Relaxed structures from a DFT study of an adlayer of CH3 on N-terminated ε-TaN(10-11)

They can include metastable forms and reference structures, such as a clean host or a free molecule. Learned potentials proposed many of the starting structures, and made any amorphous part.

A slab (C15H45N48Ta48), relaxed in rev-vdW-DF2 with the first 56 atoms held:
156
Lattice="10.7408 0 0 0 10.4199 0 0 0 25" pbc="T T F"
N 3.712 1.023 6
N 9.083 3.628 6
N 3.712 6.233 6
N 9.083 8.838 6
Ta 5.541 0 6.553
Ta 0.17 2.605 6.553
Ta 5.541 5.21 6.553
Ta 0.17 7.815 6.553
Ta 2.224 0 6.961
N 7.594 0.559 6.961
Ta 7.594 2.605 6.961
N 2.224 3.164 6.961
Ta 2.224 5.21 6.961
N 7.594 5.769 6.961
Ta 7.594 7.815 6.961
N 2.224 8.374 6.961
Ta 9.648 0 7.369
Ta 4.277 2.605 7.369
Ta 9.648 5.21 7.369
Ta 4.277 7.815 7.369
N 0.735 1.023 7.922
N 6.106 3.628 7.922
N 0.735 6.233 7.922
N 6.106 8.838 7.922
N 5.292 1.023 8.447
N 10.662 3.628 8.447
N 5.292 6.233 8.447
N 10.662 8.838 8.447
Ta 7.12 0 9
Ta 1.75 2.605 9
Ta 7.12 5.21 9
Ta 1.75 7.815 9
Ta 3.803 0 9.408
N 9.174 0.559 9.408
Ta 9.174 2.605 9.408
N 3.803 3.164 9.408
Ta 3.803 5.21 9.408
N 9.174 5.769 9.408
Ta 9.174 7.815 9.408
N 3.803 8.374 9.408
Ta 0.486 0 9.816
Ta 5.857 2.605 9.816
Ta 0.486 5.21 9.816
Ta 5.857 7.815 9.816
N 2.315 1.023 10.369
N 7.685 3.628 10.369
N 2.315 6.233 10.369
N 7.685 8.838 10.369
N 6.872 1.023 10.894
N 1.501 3.628 10.894
N 6.872 6.233 10.894
N 1.501 8.838 10.894
Ta 8.7 0 11.447
Ta 3.33 2.605 11.447
Ta 8.7 5.21 11.447
Ta 3.33 7.815 11.447
N 0.011 0.554 11.844
N 5.381 3.182 11.84
N 0.008 5.763 11.836
Ta 10.721 7.818 11.847
Ta 0.021 2.599 11.862
Ta 5.381 5.221 11.864
N 5.38 8.346 11.888
Ta 5.386 10.407 11.865
Ta 2.084 5.196 12.239
Ta 7.448 2.628 12.255
Ta 7.439 7.805 12.287
Ta 2.08 10.412 12.273
N 3.908 1.015 12.832
N 9.274 3.624 12.807
N 3.874 6.228 12.818
N 9.23 8.826 12.846
N 8.419 1.049 13.348
N 3.062 3.608 13.344
N 8.465 6.218 13.354
N 3.035 8.837 13.395
Ta 10.263 0.013 13.89
Ta 4.938 2.622 13.887
Ta 10.338 5.176 13.885
Ta 4.848 7.726 13.938
Ta 6.883 0.042 14.141
N 1.531 0.548 14.225
Ta 1.566 2.565 14.237
N 6.954 3.218 14.226
N 1.586 5.721 14.166
Ta 1.462 7.751 14.17
Ta 6.949 5.224 14.288
N 6.949 8.372 14.352
Ta 8.919 2.665 14.72
Ta 3.566 5.223 14.723
Ta 9.08 7.765 14.822
Ta 3.451 0.243 14.883
N 0.085 8.907 15.244
N 5.4 1.023 15.253
N 0.025 3.53 15.301
N 5.403 6.163 15.416
H 5.256 9.025 15.54
C 6.354 8.713 15.612
C 3.166 7.392 15.669
C 9.845 0.953 15.876
C 4.602 3.616 15.88
C 10.638 6.479 15.925
H 0.032 5.402 15.985
H 4.019 7.969 16.024
H 6.851 9.639 16.037
H 0.931 6.799 16.113
H 2.39 8.029 16.126
H 9.31 0.065 16.213
H 4.237 2.662 16.231
C 8.089 5.779 16.18
H 0.083 1.022 16.346
H 2.14 2.591 16.272
H 5.593 3.793 16.302
H 8.964 5.163 16.286
H 7.277 5.045 16.389
H 3.108 6.499 16.365
H 6.508 8.021 16.422
H 7.078 1.339 16.487
C 2.546 1.564 16.494
H 9.263 1.722 16.459
H 3.878 4.251 16.512
H 1.508 9.778 16.5
C 6.003 1.143 16.585
C 0.603 9.175 16.592
C 0.283 3.651 16.761
H 1.284 4.045 16.903
C 5.466 6.295 16.896
H 10.114 6.726 16.853
H 1.731 1.067 17.035
C 8.171 3.036 17.054
H 7.122 3.345 17.066
H 8.035 6.393 17.074
C 8.641 8.482 17.101
C 3.818 9.754 17.112
H 5.879 0.24 17.191
H 5.602 1.972 17.184
H 0.856 8.266 17.157
H 10.656 9.726 17.237
H 3.263 1.83 17.283
H 0.2 2.685 17.273
H 10.342 4.328 17.285
H 6.4 6.705 17.28
H 4.683 6.933 17.309
H 4.639 9.049 17.342
H 8.528 9.563 17.298
H 5.377 5.318 17.387
H 2.934 9.265 17.546
H 8.727 3.817 17.575
H 7.756 8.057 17.598
H 8.213 2.174 17.75
C 2.717 5.207 17.683
H 4.008 0.177 17.788
H 1.737 5.69 17.802
H 9.466 8.171 17.76
H 2.687 4.206 18.144
H 3.462 5.8 18.226

A slab (C16H48N48Ta48), relaxed in rev-vdW-DF2 with the first 56 atoms held:
160
Lattice="10.7408 0 0 0 10.4199 0 0 0 25" pbc="T T F"
N 3.712 1.023 6
N 9.083 3.628 6
N 3.712 6.233 6
N 9.083 8.838 6
Ta 5.541 0 6.553
Ta 0.17 2.605 6.553
Ta 5.541 5.21 6.553
Ta 0.17 7.815 6.553
Ta 2.224 0 6.961
N 7.594 0.559 6.961
Ta 7.594 2.605 6.961
N 2.224 3.164 6.961
Ta 2.224 5.21 6.961
N 7.594 5.769 6.961
Ta 7.594 7.815 6.961
N 2.224 8.374 6.961
Ta 9.648 0 7.369
Ta 4.277 2.605 7.369
Ta 9.648 5.21 7.369
Ta 4.277 7.815 7.369
N 0.735 1.023 7.922
N 6.106 3.628 7.922
N 0.735 6.233 7.922
N 6.106 8.838 7.922
N 5.292 1.023 8.447
N 10.662 3.628 8.447
N 5.292 6.233 8.447
N 10.662 8.838 8.447
Ta 7.12 0 9
Ta 1.75 2.605 9
Ta 7.12 5.21 9
Ta 1.75 7.815 9
Ta 3.803 0 9.408
N 9.174 0.559 9.408
Ta 9.174 2.605 9.408
N 3.803 3.164 9.408
Ta 3.803 5.21 9.408
N 9.174 5.769 9.408
Ta 9.174 7.815 9.408
N 3.803 8.374 9.408
Ta 0.486 0 9.816
Ta 5.857 2.605 9.816
Ta 0.486 5.21 9.816
Ta 5.857 7.815 9.816
N 2.315 1.023 10.369
N 7.685 3.628 10.369
N 2.315 6.233 10.369
N 7.685 8.838 10.369
N 6.872 1.023 10.894
N 1.501 3.628 10.894
N 6.872 6.233 10.894
N 1.501 8.838 10.894
Ta 8.7 0 11.447
Ta 3.33 2.605 11.447
Ta 8.7 5.21 11.447
Ta 3.33 7.815 11.447
N 5.393 3.178 11.835
Ta 5.377 5.218 11.842
N 5.378 8.373 11.799
Ta 5.401 10.408 11.829
N 0.011 0.552 11.874
Ta 0.026 2.593 11.89
N 0.017 5.775 11.867
Ta 0.032 7.804 11.859
Ta 7.471 2.625 12.248
Ta 2.05 5.209 12.269
Ta 7.424 7.79 12.259
Ta 2.046 10.397 12.315
N 3.852 6.247 12.734
N 3.909 1.023 12.773
N 9.285 3.635 12.82
N 9.272 8.825 12.76
N 8.445 1.029 13.366
N 3.072 3.583 13.399
N 8.37 6.155 13.368
N 3.014 8.806 13.396
Ta 4.925 7.828 13.819
Ta 4.994 2.619 13.882
Ta 10.318 5.197 13.926
Ta 10.27 10.374 13.948
N 6.998 3.272 14.188
Ta 6.953 10.385 14.174
N 1.614 5.74 14.321
Ta 1.562 2.639 14.394
Ta 6.746 5.24 14.385
N 1.6 0.54 14.523
N 6.89 8.293 14.463
Ta 3.815 5.323 14.562
Ta 9.002 7.799 14.557
Ta 3.855 10.415 14.564
Ta 8.941 2.608 14.732
Ta 1.627 7.674 14.726
N 5.524 0.984 15.266
N 10.712 3.618 15.414
N 3.707 7.242 15.463
N 10.616 8.699 15.482
C 4.953 3.998 15.662
C 2.129 10.263 15.734
C 7.45 8.655 15.786
C 9.584 6.076 15.9
C 9.896 0.907 15.973
H 7.527 9.792 15.975
H 8.934 5.239 16.146
H 1.571 9.39 16.072
H 5.749 3.599 16.279
H 0.144 0.638 16.35
H 4.16 4.296 16.405
H 10.531 6 16.411
H 9.066 6.903 16.436
H 9.144 0.346 16.522
H 9.812 1.896 16.453
C 2.398 2.656 16.507
H 2.18 0.488 16.615
H 3.406 2.248 16.574
C 6.804 5.82 16.61
H 6.857 8.309 16.635
C 5.283 0.836 16.713
C 4.232 7.713 16.746
H 5.307 7.894 16.671
C 7.956 2.612 16.819
H 4.302 0.344 16.921
H 7.568 1.584 16.871
H 2.447 3.661 16.944
C 0.017 3.848 16.88
C 10.369 8.839 16.948
H 7.102 3.259 17.016
H 5.798 5.859 17.037
H 2.36 6.129 17.022
H 7.358 6.669 17.015
C 1.653 6.97 16.962
H 3.762 8.667 17.041
H 7.283 4.946 17.074
H 6.033 0.188 17.19
H 5.253 1.801 17.237
H 1.75 2.08 17.186
H 0.827 4.532 17.152
H 9.394 9.271 17.174
H 9.83 4.258 17.281
H 0.184 2.913 17.429
H 10.379 7.871 17.443
H 0.756 6.622 17.48
H 0.389 9.454 17.46
H 4.099 6.998 17.576
H 2.038 7.764 17.618
H 8.613 2.706 17.698
H 2.693 0.897 19.084
H 5.366 4.457 19.098
H 6.191 8.715 19.093
H 7.514 9.932 19.051
H 4.051 3.239 19.179
H 3.657 4.982 19.226
H 7.897 8.183 19.179
H 2.669 9.524 19.201
C 4.387 4.222 19.533
C 7.19 8.969 19.469
C 3.06 0.029 19.645
H 4.157 0.013 19.62
H 4.464 4.211 20.627
H 7.156 9.045 20.562
H 2.722 0.101 20.686

A slab (C16H48N48Ta48), relaxed in rev-vdW-DF2 with the first 56 atoms held:
160
Lattice="10.7408 0 0 0 10.4199 0 0 0 25" pbc="T T F"
N 3.712 1.023 6
N 9.083 3.628 6
N 3.712 6.233 6
N 9.083 8.838 6
Ta 5.541 0 6.553
Ta 0.17 2.605 6.553
Ta 5.541 5.21 6.553
Ta 0.17 7.815 6.553
Ta 2.224 0 6.961
N 7.594 0.559 6.961
Ta 7.594 2.605 6.961
N 2.224 3.164 6.961
Ta 2.224 5.21 6.961
N 7.594 5.769 6.961
Ta 7.594 7.815 6.961
N 2.224 8.374 6.961
Ta 9.648 0 7.369
Ta 4.277 2.605 7.369
Ta 9.648 5.21 7.369
Ta 4.277 7.815 7.369
N 0.735 1.023 7.922
N 6.106 3.628 7.922
N 0.735 6.233 7.922
N 6.106 8.838 7.922
N 5.292 1.023 8.447
N 10.662 3.628 8.447
N 5.292 6.233 8.447
N 10.662 8.838 8.447
Ta 7.12 0 9
Ta 1.75 2.605 9
Ta 7.12 5.21 9
Ta 1.75 7.815 9
Ta 3.803 0 9.408
N 9.174 0.559 9.408
Ta 9.174 2.605 9.408
N 3.803 3.164 9.408
Ta 3.803 5.21 9.408
N 9.174 5.769 9.408
Ta 9.174 7.815 9.408
N 3.803 8.374 9.408
Ta 0.486 0 9.816
Ta 5.857 2.605 9.816
Ta 0.486 5.21 9.816
Ta 5.857 7.815 9.816
N 2.315 1.023 10.369
N 7.685 3.628 10.369
N 2.315 6.233 10.369
N 7.685 8.838 10.369
N 6.872 1.023 10.894
N 1.501 3.628 10.894
N 6.872 6.233 10.894
N 1.501 8.838 10.894
Ta 8.7 0 11.447
Ta 3.33 2.605 11.447
Ta 8.7 5.21 11.447
Ta 3.33 7.815 11.447
N 0.03 0.567 11.811
N 0.03 5.777 11.811
Ta 0.001 2.621 11.868
N 5.382 3.154 11.869
Ta 5.397 5.198 11.879
Ta 0.001 7.831 11.868
N 5.382 8.364 11.869
Ta 5.397 10.408 11.879
Ta 7.432 2.607 12.259
Ta 2.089 5.197 12.268
Ta 7.431 7.817 12.259
Ta 2.089 10.407 12.268
N 3.902 1.018 12.804
N 9.232 3.654 12.818
N 3.902 6.228 12.804
N 9.232 8.864 12.818
N 8.507 1.062 13.3
N 8.508 6.272 13.3
N 2.992 3.571 13.423
N 2.992 8.781 13.423
Ta 10.367 0.023 13.803
Ta 10.368 5.233 13.803
Ta 4.858 2.536 13.966
Ta 4.858 7.746 13.966
Ta 7.044 0.033 14.226
Ta 7.044 5.243 14.226
N 1.603 0.503 14.305
N 6.951 3.178 14.325
N 1.603 5.713 14.305
N 6.95 8.388 14.326
Ta 1.449 2.513 14.48
Ta 1.449 7.722 14.48
Ta 3.613 5.208 14.713
Ta 3.614 10.418 14.713
Ta 9.032 2.649 14.77
Ta 9.032 7.86 14.77
N 10.688 3.744 15.258
N 10.688 8.954 15.258
N 5.529 0.871 15.361
N 5.529 6.081 15.361
C 6.372 3.408 15.633
H 5.26 3.7 15.574
C 6.373 8.618 15.635
H 5.261 8.909 15.578
C 3.51 2.216 15.7
C 3.51 7.427 15.7
H 8.606 4.972 15.798
H 8.608 10.183 15.794
C 8.48 0.851 16
H 9.582 1.099 15.987
H 2.717 2.934 15.99
C 8.478 6.061 16.002
H 9.581 6.309 15.987
H 2.717 8.145 15.989
H 6.787 4.328 16.11
H 6.79 9.537 16.113
H 3.24 1.262 16.241
H 3.24 6.473 16.24
H 6.577 2.655 16.364
H 6.578 7.864 16.364
H 4.202 2.572 16.462
C 0.285 4.362 16.534
H 1.316 4.675 16.476
H 4.201 7.782 16.464
C 0.285 9.572 16.534
H 1.316 9.886 16.476
H 10.42 0.019 16.767
C 5.722 0.915 16.832
C 1.152 1.882 16.765
H 10.42 5.23 16.766
C 5.721 6.125 16.832
C 1.152 7.092 16.765
H 1.668 0.952 16.961
H 1.667 6.161 16.96
H 8.232 0.905 17.059
H 6.663 1.366 17.139
H 0.126 1.765 17.129
C 8.649 3.171 17.136
C 3.447 4.632 17.097
H 8.232 6.116 17.061
H 6.66 6.577 17.141
H 0.126 6.975 17.128
C 8.65 8.382 17.136
C 3.447 9.843 17.097
H 5.751 5.123 17.274
H 5.751 10.334 17.274
H 4.941 1.446 17.385
H 0.16 3.702 17.385
H 2.607 4.019 17.439
H 4.332 4.05 17.411
H 4.938 6.653 17.385
H 0.162 8.912 17.385
H 2.607 9.23 17.44
H 4.332 9.261 17.412
H 1.624 2.593 17.455
H 8.732 4.205 17.491
H 1.625 7.802 17.455
H 8.732 9.416 17.489
H 7.722 2.796 17.595
H 7.723 8.007 17.595
H 9.434 2.622 17.673
H 9.435 7.834 17.673
H 3.435 0.279 17.792
H 3.433 5.487 17.792

A slab (C16H48N48Ta48), relaxed in rev-vdW-DF2 with the first 56 atoms held:
160
Lattice="10.7408 0 0 0 10.4199 0 0 0 25" pbc="T T F"
N 3.712 1.023 6
N 9.083 3.628 6
N 3.712 6.233 6
N 9.083 8.838 6
Ta 5.541 0 6.553
Ta 0.17 2.605 6.553
Ta 5.541 5.21 6.553
Ta 0.17 7.815 6.553
Ta 2.224 0 6.961
N 7.594 0.559 6.961
Ta 7.594 2.605 6.961
N 2.224 3.164 6.961
Ta 2.224 5.21 6.961
N 7.594 5.769 6.961
Ta 7.594 7.815 6.961
N 2.224 8.374 6.961
Ta 9.648 0 7.369
Ta 4.277 2.605 7.369
Ta 9.648 5.21 7.369
Ta 4.277 7.815 7.369
N 0.735 1.023 7.922
N 6.106 3.628 7.922
N 0.735 6.233 7.922
N 6.106 8.838 7.922
N 5.292 1.023 8.447
N 10.662 3.628 8.447
N 5.292 6.233 8.447
N 10.662 8.838 8.447
Ta 7.12 0 9
Ta 1.75 2.605 9
Ta 7.12 5.21 9
Ta 1.75 7.815 9
Ta 3.803 0 9.408
N 9.174 0.559 9.408
Ta 9.174 2.605 9.408
N 3.803 3.164 9.408
Ta 3.803 5.21 9.408
N 9.174 5.769 9.408
Ta 9.174 7.815 9.408
N 3.803 8.374 9.408
Ta 0.486 0 9.816
Ta 5.857 2.605 9.816
Ta 0.486 5.21 9.816
Ta 5.857 7.815 9.816
N 2.315 1.023 10.369
N 7.685 3.628 10.369
N 2.315 6.233 10.369
N 7.685 8.838 10.369
N 6.872 1.023 10.894
N 1.501 3.628 10.894
N 6.872 6.233 10.894
N 1.501 8.838 10.894
Ta 8.7 0 11.447
Ta 3.33 2.605 11.447
Ta 8.7 5.21 11.447
Ta 3.33 7.815 11.447
Ta 10.737 2.607 11.842
N 0.014 5.771 11.841
Ta 0.003 7.814 11.844
N 5.384 8.36 11.843
Ta 5.359 0.005 11.872
N 0.014 0.556 11.87
N 5.373 3.179 11.851
Ta 5.379 5.215 11.864
Ta 2.09 5.214 12.246
Ta 7.435 2.633 12.251
Ta 7.441 7.8 12.272
Ta 2.083 10.415 12.309
N 9.251 3.626 12.796
N 3.881 6.216 12.806
N 9.24 8.818 12.807
N 3.88 1.021 12.905
N 8.415 1.049 13.324
N 8.453 6.176 13.335
N 3.07 3.601 13.377
N 3.049 8.804 13.366
Ta 4.979 2.594 13.893
Ta 10.349 5.16 13.891
Ta 4.921 7.796 13.869
Ta 10.213 10.409 13.928
Ta 6.895 0.013 14.085
Ta 1.453 2.685 14.136
N 6.948 3.233 14.238
N 1.618 5.776 14.189
N 1.447 0.661 14.304
Ta 6.904 5.253 14.328
Ta 1.491 7.799 14.286
N 6.939 8.401 14.381
Ta 9.035 7.72 14.643
Ta 8.907 2.702 14.72
Ta 3.568 5.211 14.731
Ta 3.791 10.23 14.889
N 5.499 0.947 15.258
N 0.025 3.492 15.363
N 5.273 6.316 15.367
N 10.681 8.875 15.365
C 2.05 0.858 15.599
C 7.458 8.748 15.726
H 2.483 1.89 15.773
H 7.761 9.819 15.826
C 9.663 0.89 15.904
C 10.388 6.377 15.914
C 4.629 3.483 15.968
H 0.663 6.706 16.148
C 2.571 8.369 16.103
H 3.69 8.56 16.113
H 5.685 3.302 16.181
H 10.367 5.313 16.151
H 7.217 1.506 16.318
C 7.801 5.899 16.269
H 2.648 7.294 16.334
H 9.071 0.14 16.433
H 10.625 0.935 16.41
H 9.184 1.786 16.415
H 1.467 0.593 16.479
C 6.219 1.106 16.528
H 4.482 4.44 16.494
H 8.652 5.301 16.529
H 6.759 8.551 16.537
H 4.029 2.785 16.568
H 6.941 5.257 16.563
H 9.759 6.815 16.699
C 0.428 3.407 16.792
C 5.262 6.689 16.8
C 10.647 8.964 16.848
H 1.508 3.286 16.885
C 2.696 5.325 16.914
H 1.635 5.563 16.969
H 7.739 6.73 16.974
H 2.124 8.846 16.965
H 6.315 0.163 17.07
C 8.271 3.157 17.076
H 7.244 3.529 17.15
H 4.383 7.269 17.072
H 6.116 7.283 17.108
H 5.761 1.819 17.222
H 9.616 9.004 17.231
C 3.899 0.009 17.261
H 10.697 2.562 17.303
H 0.379 8.102 17.329
H 0.427 9.839 17.254
H 0.175 4.301 17.38
H 2.809 4.368 17.445
H 8.918 3.912 17.532
H 5.281 5.8 17.457
H 4.108 1.042 17.575
H 3.186 6.036 17.588
H 4.656 9.784 17.744
H 2.942 10.177 17.737
H 8.306 2.304 17.783
H 7.832 8.324 18.996
H 8.132 10.094 18.997
H 6.495 9.461 19.37
H 3.845 8.197 19.543
C 7.572 9.279 19.473
H 5.071 6.942 19.909
H 3.329 6.572 20.093
C 4.094 7.351 20.195
H 7.834 9.232 20.537
H 4.135 7.692 21.237
